Relaxed structures: amorphous Hf65Te35 oxide

A learned potential made each cell by melting and quenching, and DFT then relaxed it at 0 K.

A cell of the glass, with its volume free (Hf22O68Te12), relaxed in r2SCAN+rVV10:
102
Lattice="11.2091 0 0 0 11.2091 0 0 0 11.2091" pbc="T T T"
Te 10.757 8.449 0.054
O 10.189 10.793 0.345
Hf 5.328 0.002 0.406
Hf 7.139 8.362 0.533
Te 0.392 4.613 0.697
O 3.469 0.878 0.859
O 1.503 3.089 0.861
Te 3.761 7.937 1.399
O 5.378 9.313 1.494
O 7.781 10.2 1.5
O 1.078 0.295 1.608
O 5.324 6.092 1.628
O 2.315 9.257 1.6
Te 7.699 3.93 1.86
Te 4.088 4.67 1.853
O 5.758 3.486 1.978
O 10.3 4.024 1.99
O 2.632 6.38 2.045
Te 9.367 11.057 2.129
O 5.764 0.406 2.338
Hf 2.292 1.757 2.321
O 7.156 7.917 2.519
O 10.452 9.554 2.555
O 7.799 2.49 3.073
O 7.532 5.267 3.116
Hf 1.121 10.059 3.239
O 4.212 7.938 3.283
Hf 6.517 9.855 3.341
O 3.86 2.561 3.485
Hf 5.832 1.957 3.601
O 0.908 2.643 3.618
O 0.875 5.406 3.638
Hf 6.084 6.678 3.723
O 2.336 0.382 3.868
O 4.321 5.343 3.881
O 8.373 10.354 3.887
Te 10.853 4.065 4.059
Hf 2.503 6.706 4.19
O 1.468 8.379 4.2
O 11.132 11.052 4.598
O 6.027 0.277 4.817
O 6.307 8.49 4.924
O 5.748 3.17 5.222
Hf 3.755 3.816 5.337
O 9.09 8.058 5.398
Hf 1.247 1.335 5.498
O 6.777 6.057 5.519
Hf 9.63 10.022 5.528
O 2.328 5.29 5.714
O 11.197 3.057 5.8
O 8.776 0.811 5.927
O 3.454 7.587 5.925
O 8.56 3.999 6.08
O 2.808 2.338 6.168
Te 3.628 9.647 6.211
Hf 7.501 7.698 6.52
O 2.099 10.855 6.503
Hf 6.889 0.401 6.665
Hf 6.67 4.298 6.673
Hf 9.525 2.44 6.809
O 4.632 4.909 6.765
O 10.973 9.188 6.941
O 8.026 9.858 6.857
Te 10.813 6.974 6.981
O 0.043 0.922 7.128
O 7.119 2.335 7.334
O 5.187 10.354 7.324
Hf 3.051 6.159 7.461
O 10.323 5.236 7.833
O 1.23 6.967 7.954
O 3.078 9.159 7.995
O 7.202 5.901 8.069
O 9.285 7.528 8.107
Hf 0.799 10.526 8.106
O 6.769 8.425 8.342
O 4.569 6.992 8.548
O 7.322 0.324 8.68
O 9.344 2.276 8.78
O 5.416 3.438 8.776
O 2.756 4.564 8.762
Hf 4.922 8.975 9.048
Hf 8.179 9.788 8.985
O 10.01 10.879 9.045
Hf 7.2 2.288 9.465
Hf 9.262 5.553 9.459
O 1.596 0.478 9.566
Te 3.737 3.238 9.625
Te 6.093 5.953 9.732
O 7.783 4.175 9.836
O 0.815 9.25 10.082
Te 10.18 1.238 10.26
O 6.564 9.92 10.389
O 10.455 4.121 10.523
O 10.627 6.732 10.497
O 3.925 10.068 10.508
O 5.542 7.665 10.633
O 5.758 1.658 10.691
O 7.731 6.573 10.714
O 8.95 8.781 10.665
O 8.467 1.492 11.019
O 4.131 4.488 11.026
Hf 2.122 10.76 11.191

A cell of the glass, with its volume free (Hf22O68Te12), relaxed in r2SCAN+rVV10:
102
Lattice="11.2074 0 0 0 11.2074 0 0 0 11.2074" pbc="T T T"
O 3.892 8.354 0.111
Hf 4.474 10.42 0.083
O 2.701 3.068 0.435
Te 9.615 4.74 0.35
Hf 2.076 4.949 0.367
O 9.992 6.625 0.535
O 1.875 10.285 0.642
Hf 11.048 11.113 0.732
O 10.245 1.814 0.75
O 10.671 9.052 0.951
O 6.329 10.583 1.009
Te 4.447 2.765 1.197
O 3.691 5.66 1.315
O 4.059 0.92 1.411
Te 8.394 1.691 1.356
Hf 5.708 6.122 1.658
Hf 7.761 9.359 1.845
O 8.97 11.107 1.824
O 1.054 5.65 1.915
O 1.878 7.926 1.874
O 4.244 9.77 2.128
O 6.575 4.525 2.241
O 7.014 7.508 2.308
Hf 10.972 7.363 2.444
O 6.513 1.786 2.591
O 0.257 0.258 2.745
Te 2.355 9.672 2.658
Hf 5.351 0.172 2.945
O 8.855 2.671 2.899
O 3.921 3.096 2.941
O 9.609 6.045 3.136
Hf 2.69 6.376 3.187
O 9.172 8.737 3.329
O 4.693 6.379 3.503
O 6.845 10.196 3.541
Te 0.491 2.046 3.6
O 0.405 8.949 3.618
Hf 7.12 3.486 3.902
O 3.008 8.358 3.997
Hf 8.198 6.964 4.129
O 0.868 6.738 4.237
O 2.407 4.621 4.37
Hf 10.445 10.272 4.544
O 4.292 0.292 4.594
O 2.054 1.801 4.637
O 6.887 5.478 4.725
O 10.501 1.19 4.868
O 5.658 2.76 4.958
O 11.161 3.577 5.03
Hf 3.749 3.213 5.073
O 1.392 10.517 5.129
O 6.583 8.123 5.151
O 8.379 3.346 5.544
Hf 5.205 6.452 5.475
Hf 1.645 8.422 5.563
Te 6.795 9.968 5.644
Hf 0.98 5.314 5.673
O 8.637 10.251 5.654
O 2.961 6.699 5.845
O 9.079 7.008 5.882
Hf 2.918 0.179 6.024
O 10.92 9.249 6.243
O 4.475 4.744 6.289
Te 9.942 2.929 6.373
O 3.167 9.415 6.585
O 3.099 2.19 6.903
O 0.739 6.992 6.883
O 10.391 4.743 7.033
Hf 10.12 7.753 7.289
O 1.838 4.658 7.374
O 5.029 7.21 7.369
O 4.616 0.036 7.612
O 6.629 9.363 7.554
O 1.449 0.431 7.676
Hf 3.369 5.922 7.892
Hf 4.514 9.138 8.106
Te 5.628 1.522 8.545
O 0.471 2.835 8.52
O 8.913 8.697 8.613
Te 2.099 1.929 8.655
Te 10.829 11.02 8.703
O 7.268 0.62 8.836
Hf 0.214 4.954 8.842
O 3.069 7.748 8.782
O 0.242 9.267 9.039
O 10.569 6.772 9.127
O 4.583 4.896 9.156
Te 6.476 4.95 9.297
Hf 7.502 9.896 9.382
O 3.112 10.078 9.58
O 2.001 5.589 9.68
O 6.582 3.166 9.817
O 9.144 4.639 9.77
O 5.629 9.536 9.828
O 0.658 0.63 10.066
O 4.82 1.052 10.167
O 9.61 10.623 10.251
Hf 9.926 8.268 10.423
Te 2.265 8.552 10.414
O 0.155 4.356 10.916
O 6.455 5.8 10.974
O 8.055 8.731 11.082

A cell of the glass, with its volume free (Hf22O68Te12), relaxed in r2SCAN+rVV10:
102
Lattice="11.1746 0 0 0 11.1746 0 0 0 11.1746" pbc="T T T"
Te 10.694 0.852 0.014
O 8.314 3.55 0.046
Hf 0.577 4.42 0.135
O 7.06 7.477 0.148
Hf 8.897 8.476 0.139
O 6.03 10.69 0.19
Hf 8.386 5.482 0.525
O 0.173 2.508 0.576
O 3.295 1.186 0.663
O 2.532 4.138 0.724
O 4.02 6.512 0.716
O 5.987 2.175 0.852
Te 7.309 0.657 0.995
Hf 4.065 2.948 1.216
O 8.479 10.049 1.246
O 10.256 5.132 1.307
O 2.567 9.348 1.433
O 0.73 11.101 1.352
Hf 2.294 7.33 1.598
O 6.823 5.12 1.685
O 9.052 7.257 1.763
Te 5.451 6.36 2.108
O 1.338 5.713 2.537
O 4.573 4.708 2.608
O 0.574 8.102 2.571
O 6.486 0.204 2.805
Te 4.671 10.653 2.853
Hf 10.521 6.426 2.951
Hf 0.928 9.985 3.01
O 3.151 2.852 3.139
O 3.522 6.997 3.184
Te 1.312 2.231 3.32
O 5.216 8.951 3.274
O 10.095 10.538 3.469
O 2.101 0.482 3.639
Te 8.553 9.306 3.585
Hf 2.863 5.037 3.776
Te 7.329 2.696 4.14
O 10.056 4.988 4.144
O 9.616 7.959 4.324
O 2.678 9.39 4.252
O 1.331 3.851 4.452
O 5.685 6.545 4.605
O 4.548 0.117 4.663
O 9.107 2.289 4.673
O 7.114 4.358 4.94
O 0.37 1.75 4.969
Hf 4.149 7.98 5.03
O 8.209 10.549 5.125
O 2.359 6.351 5.283
O 0.553 10.258 5.343
Hf 10.101 0.395 5.518
O 4.156 4.478 5.541
O 6.611 1.744 5.561
Hf 10.62 3.759 5.578
Te 2.44 10.676 5.683
O 5.67 9.053 5.803
Hf 6.161 10.904 5.99
Te 5.769 5.404 6.087
O 3.021 9.06 6.683
O 4.404 6.832 6.823
O 9.654 4.902 6.852
O 10.207 2.14 7.014
O 1.04 4.082 6.987
Hf 2.652 5.359 6.982
O 4.66 0.241 7.353
O 9.673 10.874 7.364
Te 4.154 2.237 7.582
Te 8.842 8.847 7.559
O 7.16 0.026 7.753
O 7.96 6.922 7.871
O 10.605 8.375 7.895
O 2.387 1.78 8.036
O 3.971 4.285 8.225
Hf 8.647 1.387 8.265
O 7.829 3.245 8.383
Hf 0.628 2.804 8.526
O 2.393 6.592 8.496
Hf 3.699 8.386 8.54
Hf 8.907 5.076 8.607
O 5.697 8.987 8.658
O 5.129 1.898 9.193
Hf 5.762 10.978 9.295
Hf 6.615 7.289 9.423
O 8.256 9.103 9.387
O 10.174 1.738 9.487
O 10.596 4.324 9.523
O 4.666 6.821 9.492
O 1.82 3.978 9.616
Te 0.474 7.57 9.553
O 1.935 8.818 9.637
O 3.858 10.266 9.709
O 7.047 5.257 9.765
O 7.467 1.117 10.019
O 1.004 0.504 10.054
Hf 6.651 3.229 10.206
Hf 3.398 5.254 10.152
O 9.268 6.572 10.172
O 4.858 4.066 10.828
O 10.857 8.721 10.863
O 1.514 6.409 11.06
Hf 2.47 10.735 11.083

A cell of the glass, with its volume free (Hf22O66Te11), relaxed in r2SCAN+rVV10:
99
Lattice="11.0379 0 0 0 11.0379 0 0 0 11.0379" pbc="T T T"
Te 7.09 6.911 0.102
O 0.488 6.892 0.333
O 9.933 2.073 0.432
Hf 0.549 0.869 0.483
O 8.766 6.125 0.6
O 5.542 9.141 0.573
O 0.492 9.951 0.901
Te 8.55 0.865 1.421
Te 5.635 2.516 1.376
Te 4.053 10.061 1.392
O 8.516 9.913 1.492
O 1.793 1.636 1.849
O 2.345 4.994 1.822
O 6.829 7.076 2.004
O 6.448 4.061 2.108
O 4.03 3.222 2.201
O 10.232 0.507 2.329
Hf 0.952 6.428 2.271
O 5.716 10.58 2.547
Te 4.072 5.204 2.647
O 4.157 8.403 2.677
Hf 7.061 9.017 2.653
O 0.843 8.317 2.916
Hf 10.288 9.512 2.85
O 10.448 5.639 3.005
O 8.918 8.066 3.066
O 5.995 1.958 3.405
Te 2.003 2.668 3.403
Hf 8.501 6.083 3.422
O 2.642 6.509 3.693
O 0.191 2.672 3.869
O 8.618 3.988 3.894
O 7.985 10.746 3.948
Hf 6.685 3.658 4.242
O 6.659 5.683 4.243
Te 3.184 8.298 4.303
Hf 6.011 0.267 4.448
O 2.543 1.256 4.496
O 4.386 4.483 4.477
O 6.567 8.745 4.589
O 10.185 9.602 4.872
O 4.334 10.215 5.08
Hf 9.808 2.917 5.185
O 4.49 7.396 5.342
O 7.999 1.951 5.399
O 9.029 6.534 5.359
O 5.123 1.686 5.829
Hf 8.903 10.921 5.891
Hf 5.069 5.586 6.148
Hf 3.401 0.636 6.229
O 10.449 1.22 6.226
O 6.562 4.059 6.277
Hf 10.02 8.018 6.259
O 6.799 10.923 6.329
O 0.946 7.751 6.408
Te 6.316 8.688 6.459
O 1.79 10.396 6.53
O 9.871 4.248 6.581
O 6.692 6.768 6.738
O 8.2 8.965 6.756
Hf 6.736 1.929 7.115
Hf 8.314 5.375 7.197
O 3.248 5.954 7.217
O 10.153 9.973 7.445
O 2.291 1.776 7.544
Te 2.235 8.616 7.45
Hf 0.585 0.474 7.931
O 9.689 6.78 7.87
O 8.314 0.805 8.048
O 7.92 3.358 8.229
Te 1.043 3.877 8.204
O 4.166 10.978 8.203
O 5.268 5.164 8.258
O 5.422 2.392 8.516
O 10.926 2.421 8.627
O 1.318 9.666 8.788
O 4.6 7.796 8.901
O 1.875 7.301 8.993
Te 3.685 6.117 9.074
O 6.881 9.503 9.09
Hf 8.853 9.99 9.114
O 7.983 5.629 9.258
Hf 3.627 1.755 9.448
O 2.499 3.616 9.371
O 0.004 4.824 9.477
O 10.412 0.263 9.649
Hf 9 2.083 9.562
Hf 6.359 4.001 9.606
Hf 5.004 9.673 9.586
Hf 9.916 6.392 9.92
O 9.972 8.464 9.927
O 1.857 0.95 10.035
O 8.147 0.4 10.59
Hf 1.102 8.647 10.56
O 4.755 3.172 10.736
O 4.489 0.319 10.781
O 7.556 2.919 10.767
O 5.839 5.55 10.945
O 3.068 9.022 10.994

A cell of the glass, with its volume free (Hf22O68Te12), relaxed in r2SCAN+rVV10:
102
Lattice="11.3982 0 0 0 11.3982 0 0 0 11.3982" pbc="T T T"
O 8.398 9.195 0.025
O 2.876 6.752 0.236
O 10.114 4.253 0.363
O 7.953 6.818 0.365
O 3.311 9.357 0.388
O 11.191 6.935 0.533
O 9.757 11.344 0.483
O 1.795 0.682 0.753
Hf 3.585 4.915 0.814
O 8.024 1.668 0.993
O 1.336 4.748 0.99
O 5.372 2.504 1.101
Hf 1.532 8.138 1.142
Te 3.425 11.059 1.236
O 6.402 10.81 1.32
Hf 0.048 10.983 1.399
Hf 1.369 2.761 1.529
O 7.595 4.155 1.495
Hf 9.446 7.911 1.457
O 10.914 1.778 1.782
O 5.097 5.479 1.831
Te 6.905 2.611 2.185
Hf 7.04 6.051 2.156
O 11.039 8.962 2.167
O 1.966 10.026 2.26
O 3.137 3.611 2.424
O 8.958 6.612 2.748
O 6.243 7.757 2.826
O 8.583 9.364 2.812
O 2.046 7.432 2.896
Hf 6.563 9.64 2.901
O 1.686 1.715 3.328
O 0.123 3.717 3.279
O 11.197 11.186 3.372
O 4.368 9.879 3.588
Hf 10.856 1.7 3.924
O 6.827 5.124 4.048
O 8.972 2.597 4.07
Hf 3.194 2.649 4.168
Hf 2.176 8.972 4.165
Hf 10.097 9.695 4.184
Te 0.533 5.17 4.372
O 6.616 10.633 4.668
O 9.392 0.267 4.792
O 4.618 1.148 4.845
O 0.357 8.825 4.814
O 2.278 4.461 4.886
Te 5.236 5.435 4.933
O 2.418 10.937 5.101
O 4.925 3.538 5.189
Te 8.017 1.482 5.317
Te 4.74 10.672 5.302
O 0.283 1.419 5.683
O 3.218 8.16 5.688
O 9.056 9.095 5.791
O 11.343 4.407 5.971
O 2.608 2.248 6.191
Te 1.67 0.443 6.616
O 5.973 5.727 6.621
O 8.421 2.625 6.785
Hf 4.588 2.222 7.051
Hf 1.762 4.166 7.086
Te 7.987 9.654 7.217
O 8.466 0.119 7.271
O 3.688 0.247 7.26
O 1.698 6.119 7.395
O 3.778 4.159 7.514
Hf 2.627 7.844 7.534
O 1.328 9.403 7.516
O 6.019 0.802 7.557
Te 8.852 5.026 8.446
Hf 7.707 1.727 8.51
O 1.317 2.925 8.535
O 5.999 3.179 8.501
Hf 5.266 5.165 8.485
O 9.065 9.035 8.556
O 4.101 6.805 8.701
O 4.045 9.382 8.823
O 3.84 1.87 8.977
Hf 4.908 11.156 9.038
O 7.19 5.659 9.06
Te 0.494 9.549 9.321
O 8.796 3.398 9.422
O 1.335 11.262 9.42
O 9.888 6.042 9.617
O 1.799 8.146 9.653
O 6.644 10.134 9.733
O 8.936 1.006 9.913
Hf 1.964 1.673 9.96
O 6.395 1.18 10.151
Hf 3.889 8.01 10.338
Te 7.397 8.022 10.271
Hf 4.971 2.594 10.51
O 4.753 4.632 10.473
O 3.933 0.345 10.81
O 0.364 2.391 10.946
Te 0.034 5.287 10.954
O 5.697 7.924 11.105
Hf 7.746 11.191 11.243
O 2.981 2.922 11.32
O 0.609 9.626 11.35
Hf 9.806 2.211 11.362

A cell of the glass, with its volume free (Hf22O68Te12), relaxed in r2SCAN+rVV10:
102
Lattice="11.2814 0 0 0 11.2814 0 0 0 11.2814" pbc="T T T"
O 0.861 7.823 0.133
Te 8.063 9.935 0.416
O 11.02 11.265 0.365
O 6.168 10.328 0.495
O 2.512 1.993 1.033
O 3.095 6.203 1.128
O 5.525 3.392 1.201
O 5.12 8.15 1.427
O 1.605 9.966 1.429
Hf 10.96 7.377 1.648
Hf 2.819 8.218 1.722
Te 6.816 2.249 1.923
O 8.046 3.882 1.931
O 4.873 0.911 2.196
O 10.39 5.42 2.152
O 10.317 9.213 2.165
Te 0.104 10.86 2.197
Hf 5.507 10.174 2.47
O 7.653 10.91 2.466
Te 6.171 6.931 2.628
Te 3.391 2.12 2.654
O 1.276 7.407 2.725
O 3.681 9.574 3.011
O 6.848 8.609 3.214
Te 9.275 4.429 3.257
O 10.051 2.729 3.419
O 4.482 6.728 3.439
O 2.262 0.875 3.452
O 6.461 2.473 3.73
O 1.038 9.95 4.136
Hf 8.059 10.266 4.345
O 9.957 11.169 4.343
O 5.886 10.752 4.416
O 6.975 6.262 4.488
O 2.038 5.15 4.817
Te 2.769 10.503 4.81
O 9.475 8.742 4.957
Hf 3.512 6.637 5.196
O 7.957 0.812 5.302
Hf 9.763 1.767 5.255
O 2.672 8.407 5.276
O 4.155 2.077 5.412
Hf 5.971 1.21 5.451
Te 6.616 4.638 5.477
O 0.356 2.813 5.762
Hf 11.071 10.087 5.801
O 8.792 3.371 5.995
O 4.723 4.964 5.983
O 7.197 9.257 6.144
O 1.494 0.006 6.221
Te 0.859 4.641 6.161
O 5.082 7.547 6.278
Te 8.635 8.025 6.598
O 10.515 0.651 6.825
O 0.465 8.523 6.827
O 3.641 10.012 6.942
O 6.225 2.735 6.958
Hf 4.094 3.085 7.129
O 5.869 0.203 7.222
O 2.103 3.771 7.231
O 7.104 5.255 7.201
O 2.894 6.486 7.229
O 9.38 9.712 7.28
Hf 2.426 8.468 7.435
Hf 5.467 9.424 7.355
Hf 1.009 1.659 7.65
Hf 5.077 6.355 7.942
Hf 8.227 3.302 7.974
O 3.035 1.695 8.127
O 8.306 1.225 8.152
O 10.426 2.925 8.27
O 9.411 7.316 8.415
O 4.818 4.392 8.57
O 6.654 7.476 8.626
O 4.238 8.224 8.625
Hf 9.754 11.071 8.729
O 0.412 0.244 8.995
Hf 6.482 0.807 9.077
O 9.036 4.752 9.192
O 0.363 5.525 9.189
O 1.498 8.649 9.183
O 5.829 10.113 9.27
O 1.206 2.805 9.582
O 7.13 2.823 9.649
Hf 11.057 7.59 9.565
Te 10.833 3.953 9.849
Hf 8.113 6.584 9.906
O 10.351 9.471 9.871
O 4.952 1.837 10.03
O 4.699 6.391 10.207
O 8.129 11.162 10.185
O 2.694 0.036 10.342
Hf 2.941 1.928 10.305
Hf 5.638 3.923 10.445
Hf 5.182 8.597 10.49
Te 2.911 5.83 10.626
Hf 1.221 10.12 10.61
O 3.499 4.045 10.819
O 6.939 5.331 10.816
O 7.327 8.245 11.006
O 9.766 6.92 11.077
O 3.333 8.898 11.148
